Relaxed structures: amorphous Al44B25Li24Si7 oxide

A learned potential made each cell by melting and quenching, and DFT then relaxed it at 0 K.

A cell of the glass, with its volume free (Al19B11Li10O56Si3), relaxed in r2SCAN+rVV10:
99
Lattice="10.3282 0 0 0 10.3282 0 0 0 10.3282" pbc="T T T"
Al 5.328 7.613 0.144
O 9.038 9.939 0.394
O 8.711 4.62 0.542
O 4.938 6.066 0.919
Al 8.196 8.493 0.942
O 6.954 1.172 0.989
O 6.416 8.782 0.974
Li 7.921 2.98 1.315
O 1.774 1.158 1.447
O 0.934 3.345 1.449
O 1.517 7.879 1.384
O 4.317 0.611 1.533
B 9.037 5.039 1.763
Al 5.95 10.299 1.775
B 0.803 2.084 1.893
O 10.08 5.939 2.103
O 2.74 5.22 2.287
Si 2.957 0.498 2.391
Si 4.322 5.641 2.408
Al 1.11 4.771 2.527
O 8.504 8.153 2.621
B 1.724 8.312 2.643
O 10.103 1.726 2.675
O 8.458 4.444 2.876
O 2.6 9.362 2.9
O 5.163 4.41 3.016
O 4.382 6.976 3.326
O 6.129 9.864 3.444
Li 4.507 2.787 3.459
Al 9.708 7.207 3.52
B 9.776 0.745 3.572
O 8.506 0.393 3.656
O 1.01 7.848 3.722
O 3.035 1.408 3.775
Li 6.8 4.277 3.857
O 0.355 4.32 4.072
Al 7.738 9.137 4.121
B 9.228 4.552 4.233
O 0.396 0.299 4.474
O 5.93 2.025 4.603
O 9.128 5.982 4.727
Li 7.928 1.891 4.773
Al 5.13 7.466 4.763
O 6.848 7.636 4.773
Al 5.595 0.163 5.007
O 9.152 8.404 5.048
Al 1.926 0.991 5.093
O 8.455 3.715 5.069
O 4.582 9.047 5.385
Li 0.994 5.139 5.716
Al 0.29 9.127 5.772
O 7.132 10.192 5.824
B 5.656 2.306 5.928
Al 8.066 6.96 5.881
O 2.042 9.808 6.02
O 4.778 6.373 6.153
O 4.648 1.315 6.282
O 1.488 2.146 6.327
O 7.002 5.485 6.491
O 0.581 7.603 6.723
Al 3.473 9.082 6.701
O 6.289 3.023 6.809
Al 7.946 3.78 6.793
O 8.695 2.023 6.879
B 5.715 5.643 6.938
O 2.367 4.729 6.974
Al 8.104 0.351 7.168
O 9.899 10.217 7.158
Al 0.044 1.669 7.279
O 2.841 7.599 7.358
O 8.177 7.605 7.535
B 4.107 1.062 7.575
Al 3.499 5.926 7.553
B 1.454 7.805 7.707
Al 2.24 3.186 7.83
O 5.059 5.166 8.041
O 4.124 10.092 7.963
O 8.925 4.447 8.068
O 3.51 2.011 8.26
O 0.689 2.592 8.644
O 7.486 0.31 8.779
Li 9.524 6.185 8.782
B 7.537 7.518 8.752
O 6.206 7.452 8.948
O 1.175 8.277 8.95
Li 9.732 9.009 9.014
O 2.76 6.196 9.4
Al 9.683 3.759 9.509
O 2.736 3.918 9.525
B 1.974 5.048 9.594
O 0.636 5.111 9.648
Li 4.569 4.731 9.834
O 8.448 7.502 9.836
Li 4.091 10.277 9.859
O 8.926 2.22 10.081
Si 8.111 0.848 10.188
Al 2.335 7.754 10.208
Li 1.944 2.44 10.262
O 3.865 8.525 10.277

A cell of the glass, with its volume free (Al20B11Li11O58Si3), relaxed in r2SCAN+rVV10:
103
Lattice="10.5207 0 0 0 10.5207 0 0 0 10.5207" pbc="T T T"
Li 4.533 3.24 0.001
O 0.244 1.745 0.383
O 2.669 3.123 0.391
Al 2.153 4.774 0.5
O 3.05 6.318 0.64
O 7.97 6.353 0.554
O 8.471 3.622 1.221
Li 8.532 10.384 1.255
Al 5.783 1.084 1.423
B 0.632 1.062 1.541
Li 10.18 3.153 1.529
O 5.283 7.632 1.497
O 1.963 0.732 1.554
O 7.18 8.985 1.604
O 0.856 4.634 1.663
Al 8.257 7.585 1.724
O 9.676 8.667 1.698
B 5.822 8.876 1.705
Li 3.187 9.691 1.796
O 7.385 1.621 1.941
O 5.084 10.035 1.871
O 4.707 2.347 1.963
B 7.527 2.984 1.986
Li 2.897 2.244 2.084
Al 3.894 6.773 2.162
O 0.516 6.877 2.247
B 0.102 8.153 2.51
O 10.318 0.978 2.618
B 0.575 5.584 2.61
O 6.72 3.781 2.819
O 4.094 5.18 2.881
O 3.071 8.096 2.986
Al 4.69 3.576 3.227
O 8.252 6.825 3.336
O 0.578 8.893 3.566
O 2.848 2.917 3.87
O 0.416 5.139 3.894
Al 0.133 0.013 4.037
B 7.131 6.769 4.121
O 6.196 7.747 4.181
Al 2.381 8.665 4.466
Al 7.016 3.941 4.552
Al 1.683 4.132 4.559
Li 9.196 5.466 4.655
O 1.812 0.07 4.765
O 5.404 3.223 4.879
O 7.002 5.657 4.948
O 8.604 3.497 5.004
Al 2.275 1.72 5.084
O 9.546 0.574 5.289
O 0.805 2.722 5.314
Al 5.561 8.775 5.385
O 1.491 7.637 5.62
O 3.803 8.849 5.591
O 6.316 10.294 5.65
Al 9.64 2.37 5.749
O 2.521 5.11 5.688
Li 5.617 5.995 6.19
O 3.23 2.187 6.498
Si 1.859 6.332 6.496
Al 5.015 2.817 6.582
Li 1.131 9.11 6.766
O 5.643 7.821 6.942
B 6.159 0.233 6.95
Al 9.109 0.218 7.022
O 6.163 1.65 7.179
O 5.552 4.364 7.185
O 0.467 5.805 7.219
O 9.3 1.934 7.428
Al 3.947 8.545 7.444
O 2.979 6.815 7.596
O 10.108 9.465 7.551
O 4.997 10.186 7.72
O 7.521 10.33 7.775
B 2.892 2.25 7.89
O 2.47 9.346 8.022
B 5.945 7.621 8.376
O 1.708 2.066 8.492
O 6.565 6.33 8.548
O 4.085 2.403 8.558
Li 7.324 2.113 8.713
Si 5.918 4.858 8.679
Li 10.343 2.729 8.803
Si 0.256 5.816 8.854
B 7.641 9.534 8.94
Al 4.746 0.792 9.03
O 4.602 7.744 9.063
O 6.79 8.528 9.131
Al 10.196 8.987 9.24
B 2.24 9.906 9.218
Al 3.432 6.36 9.346
O 9.748 4.663 9.376
O 1.751 5.335 9.377
O 10.413 7.278 9.367
O 7.027 3.964 9.452
O 4.556 4.977 9.539
O 3.192 0.272 9.796
O 8.694 9.769 9.784
O 1.085 9.816 9.904
O 5.931 1.162 10.191
Al 1.966 1.617 10.307
Al 8.303 4.791 10.425
Li 6.343 7.141 10.5

A cell of the glass, with its volume free (Al19B11Li10O56Si3), relaxed in r2SCAN+rVV10:
99
Lattice="10.2084 0 0 0 10.2084 0 0 0 10.2084" pbc="T T T"
O 2.309 1.436 0.027
O 5.215 2.31 0.062
O 1.328 7.515 0.316
Li 1.096 3.498 0.427
Al 5.266 6.58 0.729
O 8.437 1.788 0.829
O 3.549 6.224 0.758
Al 3.598 2.172 0.871
B 2.823 5.13 1.041
Li 8.495 5.051 1.047
B 0.741 6.499 1.021
Li 0.95 0.73 1.108
O 3.26 3.859 1.118
O 5.928 4.939 1.118
Li 3.334 8.341 1.091
O 1.405 5.289 1.169
O 7.738 8.456 1.187
O 9.749 6.607 1.655
Al 6.212 9.283 1.651
O 5.14 7.93 1.879
O 0.185 9.348 1.956
O 0.583 2.251 2.202
Al 9.092 8.18 2.225
O 2.461 9.839 2.237
Al 9.026 2.262 2.41
B 1.386 9.019 2.443
O 4.059 1.336 2.462
O 8.803 4.011 2.601
O 6.241 0.41 2.732
B 5.461 1.535 2.769
Al 5.683 4.49 2.911
O 5.902 2.767 2.98
Li 0.43 5.043 3.003
O 1.643 7.79 3.072
B 3.226 0.261 3.357
B 8.342 4.92 3.527
O 7.069 5.322 3.565
Al 1.374 2.526 3.735
O 4.381 5.319 3.673
Li 4.702 7.29 3.665
O 8.696 1.332 3.835
O 1.858 4.16 3.776
O 8.619 8.464 3.861
O 4.01 9.575 4.087
Li 7.419 0.015 4.17
O 2.316 1.051 4.214
O 9.298 5.499 4.338
B 1.863 7.811 4.446
Al 3.001 5.068 4.734
O 2.509 6.814 5.033
O 1.194 8.858 5.119
B 9.175 1.544 5.159
O 0.333 2.174 5.177
Al 9.593 8.729 5.234
O 5.853 7.888 5.3
Al 4.951 9.424 5.559
O 6.127 0.525 5.687
Al 1.239 0.553 5.689
O 9.575 0.155 5.843
Al 8.746 5.778 5.942
O 8.245 2.148 6.033
B 5.912 6.714 5.989
O 2.692 4.363 6.285
O 7.044 5.942 6.339
O 5.842 3.184 6.361
O 9.273 7.445 6.436
Si 6.713 1.843 6.496
Li 0.813 3.678 6.496
O 4.833 6.054 6.499
Li 3.322 7.103 6.727
O 3.853 8.941 6.866
O 9.424 4.618 7.003
O 1.757 0.848 7.278
Al 5.79 4.687 7.256
Li 8.806 0.603 7.9
Al 2.836 4.618 7.98
O 6.941 1.39 8.069
Si 9.371 7.724 8.083
B 3.711 9.539 8.092
O 0.653 8.328 8.211
O 2.383 6.328 8.281
O 4.291 0.501 8.363
O 8.301 8.878 8.455
O 4.504 4.432 8.585
Al 8.732 4.696 8.572
Al 1.51 1.774 8.699
O 1.675 3.52 8.653
O 6.983 4.363 8.667
O 9.058 6.415 8.967
Si 1.908 7.665 8.996
O 3.076 8.793 9.135
Al 5.699 0.977 9.196
O 9.962 1.561 9.198
O 6.087 7.086 9.52
Al 7.145 8.419 9.671
Al 5.673 3.979 9.826
O 9.275 3.741 9.95
B 9.181 2.329 10.029
O 6.114 9.81 10.169

A cell of the glass, with its volume free (Al20B11Li11O58Si3), relaxed in r2SCAN+rVV10:
103
Lattice="10.5577 0 0 0 10.5577 0 0 0 10.5577" pbc="T T T"
Al 2.389 0.425 0.226
Li 7.949 8.846 0.326
Al 5.316 9.806 0.321
O 8.87 4.181 0.464
O 6.522 2.133 0.644
B 4.332 4.558 0.792
O 3.42 5.606 0.775
Al 0.671 8.165 0.751
O 1.292 4.575 1.148
B 2.074 5.667 1.121
Al 8.039 5.662 1.127
O 1.565 9.657 1.097
Li 4.074 7.292 1.215
O 1.683 6.952 1.495
O 8.396 10.378 1.477
O 2.227 1.454 1.713
O 4.198 3.595 1.729
Al 10.189 4.338 1.659
Al 7.017 0.924 1.783
O 9.795 8.497 1.822
O 5.788 10.218 1.92
O 9.552 5.994 2.009
B 9.476 9.888 2.081
Li 6.229 3.419 2.161
O 6.847 5.433 2.358
Al 1.469 0.167 2.713
Al 3.079 2.691 2.719
O 10.294 0.019 2.893
O 4.259 7.693 2.961
Li 2.411 8.067 3.005
O 9.967 3.412 3.06
O 7.239 1.957 3.226
Al 9.956 7.14 3.274
Li 4.704 9.567 3.282
O 2.772 9.813 3.611
O 4.211 1.868 3.77
O 2.016 3.31 3.981
Al 6.876 6.064 3.977
B 4.172 6.934 4.06
O 8.287 7.319 4.108
O 0.695 8.108 4.118
Al 0.397 4.026 4.306
O 0.356 5.792 4.286
B 7.777 1.682 4.436
O 1.434 0.789 4.558
O 5.261 6.343 4.623
O 2.9 6.729 4.676
B 2.335 10.274 4.832
Li 9.968 10.45 4.782
O 8.135 0.43 4.855
Si 1.332 6.903 5.056
B 8.081 8.262 5.138
O 7.4 4.975 5.245
Si 4.715 2.071 5.261
B 6.98 3.715 5.39
O 6.853 8.687 5.425
O 7.846 2.643 5.458
O 5.606 3.452 5.474
Al 1.673 2.27 5.576
O 5.487 0.766 5.737
O 9.228 8.784 5.754
O 0.487 3.51 5.962
Al 6.885 10.354 5.985
O 2.595 9.845 6.061
O 3.383 2.329 6.264
Li 5.253 5.443 6.272
O 1.056 6.822 6.631
O 1.01 1.208 7.02
B 9.55 8.592 7.098
Li 0.613 4.805 7.41
O 3.818 4.853 7.352
O 0.209 9.078 7.546
Al 1.629 10.138 7.541
O 7.48 0.075 7.632
Li 8.157 1.928 7.64
Al 3.505 3.248 7.85
O 8.727 7.873 7.872
O 5.377 9.627 8.007
B 3.594 5.987 8.08
O 4.657 6.877 8.055
Al 1.345 7.547 8.267
Li 4.497 0.711 8.521
Si 0.839 1.996 8.47
O 1.881 3.214 8.503
O 2.556 8.888 8.471
B 6.608 10.046 8.522
O 9.673 5.245 8.594
O 7.381 3.36 8.725
O 2.436 6.242 8.742
Al 4.263 8.448 8.734
O 9.9 2.395 8.833
O 4.729 2.481 8.762
Al 9.179 6.796 9.157
O 1.44 0.696 9.309
Al 8.951 3.82 9.277
O 0.183 7.579 9.724
Al 6.04 3.037 9.795
Li 5.866 6.495 9.751
O 6.807 9.981 9.865
O 3.978 0.149 10.241
O 7.876 6.817 10.369
O 4.842 8.173 10.39
O 5.382 4.618 10.464

A cell of the glass, with its volume free (Al19B11Li10O56Si3), relaxed in r2SCAN+rVV10:
99
Lattice="10.1937 0 0 0 10.1937 0 0 0 10.1937" pbc="T T T"
O 4.065 0.048 0.099
Si 0.733 6.219 0.131
Li 2.878 1.611 0.279
O 9.811 5.025 0.275
O 4.928 5.483 0.304
B 8.443 5.102 0.371
O 9.303 9.574 0.479
Al 4.85 3.793 0.578
Li 7.425 9.453 0.614
O 8.492 2.163 0.748
Al 9.946 0.984 0.81
O 6.256 0.887 1.023
Al 6.237 6.492 0.95
O 3.353 8.147 1.008
O 3.397 3.208 1.364
O 7.83 5.734 1.408
O 6.432 8.171 1.54
O 1.292 6.459 1.642
Si 7.15 1.981 1.792
O 6.255 3.416 1.788
Li 4.458 10.179 1.971
O 2.811 1.12 2.281
O 0.2 1.181 2.449
Al 2.287 7.663 2.391
B 3.074 2.509 2.459
O 5.627 5.986 2.745
Li 9.058 6.175 2.827
B 6.273 8.649 2.771
O 1.468 9.079 2.821
Si 1.475 0.453 3.066
Al 6.492 4.534 3.212
O 7.49 1.777 3.327
O 7.327 9.367 3.353
O 5.109 8.577 3.466
O 3.085 2.984 3.713
Al 4.765 6.912 3.946
O 8.05 4.815 4.002
O 2.986 7.028 4.01
O 8.879 7.637 4.08
B 8.483 8.936 4.051
O 1.638 0.742 4.626
O 5.478 4.008 4.568
Al 7.173 0.652 4.735
O 5.264 1.053 4.728
Al 4.458 2.603 4.73
O 8.882 9.902 4.896
B 8.309 4.974 5.317
O 0.581 3.394 5.502
O 5.554 6.52 5.486
O 9.65 5.508 5.607
Al 1.802 2.092 5.69
B 0.644 4.708 5.749
Al 2.366 7.312 5.733
Li 0.435 9.952 5.74
Al 9.449 7.387 5.783
O 0.824 8.065 5.922
O 6.39 9.495 5.954
O 3.451 2.419 6.13
Al 4.769 0.066 6.194
O 7.726 1.611 6.197
Al 5.705 4.716 6.226
O 1.733 5.395 6.177
O 7.499 4.877 6.38
Al 6.402 7.807 6.354
O 3.592 8.907 6.362
Li 9.48 2.257 6.515
O 8.041 7.463 6.8
O 5.899 2.959 6.901
O 1.068 1.24 7.059
B 6.917 2.113 7.158
O 3.18 6.879 7.246
O 4.366 4.655 7.389
B 3.794 8.098 7.62
Li 8.048 9.966 7.673
O 4.69 0.884 7.75
Al 4.21 2.792 7.775
Al 2.693 5.168 7.791
O 5.316 7.89 7.823
Li 1.373 9.725 8.022
Li 7.804 5.978 8.179
O 9.652 3.025 8.252
O 2.44 3.365 8.284
O 9.722 9.371 8.334
O 7.19 1.745 8.501
Al 1.028 2.323 8.469
O 3.178 8.587 8.847
B 6.221 8.184 8.91
O 6.51 9.482 9.138
Al 8.301 2.893 9.273
O 1.917 5.785 9.315
Al 5.511 0.847 9.401
O 4.878 2.61 9.492
O 6.8 7.12 9.483
O 7.683 4.49 9.591
B 9.708 8.827 9.551
O 10.107 7.5 9.766
O 1.063 1.385 9.934
B 3.531 9.012 10.119
Li 3.433 6.475 10.192

A cell of the glass, with its volume free (Al18B11Li11O55Si3), relaxed in r2SCAN+rVV10:
98
Lattice="10.2497 0 0 0 10.2497 0 0 0 10.2497" pbc="T T T"
O 8.637 2.03 0.049
O 2.87 8.067 0.146
O 3.565 10.24 0.13
B 3.62 5.31 0.248
O 1.986 2.355 0.344
Al 0.169 2.362 0.454
O 5.543 8.764 0.515
Li 3.688 1.741 0.65
Li 8.496 4.688 0.564
O 6.642 3.928 0.883
B 6.125 5.19 0.893
O 2.41 5.499 0.899
O 7.025 6.207 0.857
Al 6.289 2.233 0.999
O 4.76 5.448 1.001
Al 1.458 7.251 0.96
Al 7.048 7.961 1.008
B 8.603 1.347 1.231
O 0.004 3.926 1.198
Al 3.979 8.899 1.362
O 9.913 1.014 1.647
O 0.569 8.684 1.559
O 7.478 1.257 1.944
O 4.885 2.008 2.058
Al 1.264 4.638 2.152
O 1.022 6.392 2.577
O 7.22 8.364 2.677
Al 0.198 9.895 2.691
O 3.199 7.93 2.797
O 4.275 10.09 2.793
B 4.982 1.036 3.003
O 2.55 4.536 3.425
Al 2.842 6.349 3.596
O 1.623 10.159 3.749
Li 7.8 1.172 3.788
O 10.156 4.599 3.909
Al 3.178 9.316 3.945
O 9.085 9.831 3.897
Si 8.053 8.53 4.006
O 5.741 1.134 4.114
Al 0.07 6.313 4.079
O 0.285 2.304 4.158
O 4.386 6.2 4.384
O 9 7.287 4.389
B 10.083 3.471 4.667
O 5.092 3.959 4.671
B 5.383 5.362 4.742
Al 1.459 1.268 4.919
Al 3.277 3.778 4.866
O 2.978 2.078 5.027
O 1.569 6.806 4.991
O 7.678 2.545 5.123
Al 5.923 2.473 5.245
O 6.566 5.787 5.229
O 7.138 8.751 5.36
O 3.691 9.258 5.604
Li 9.496 9.835 5.907
O 9.63 3.537 5.989
B 8.423 2.835 6.245
Al 6.627 7.251 6.162
Li 6.092 0.1 6.425
O 0.913 0.509 6.358
O 2.946 4.585 6.363
B 1.506 6.88 6.392
Li 3.642 1.56 6.808
O 5.421 1.915 6.767
O 0.34 6.521 7.018
O 5.087 7.426 6.97
Si 3.794 8.368 6.953
O 2.487 7.428 7.136
O 8.145 2.523 7.506
O 7.712 7.107 7.616
O 9.245 9.685 7.838
Al 0.514 0.251 8.003
Li 9.782 3.364 7.977
Al 2.671 4.214 7.998
Li 6.262 3.052 8.077
O 6.587 5.034 8.149
Li 4.973 5.865 8.056
B 7.674 5.762 8.176
O 6.509 9.693 8.189
O 2.833 2.457 8.32
O 3.824 9.296 8.321
Al 7.928 8.734 8.449
O 1.037 4.543 8.532
Si 0.182 5.908 8.559
Li 7.612 1.194 8.704
O 8.892 5.316 8.703
O 0.556 1.846 8.89
O 1.5 9.619 9.107
B 1.897 2.181 9.246
O 3.711 5.035 9.159
Al 5.26 10.038 9.413
B 2.772 9.297 9.549
O 5.816 1.458 9.772
O 0.447 6.905 9.769
O 8.223 8.542 10.135
Li 10.079 8.763 10.082
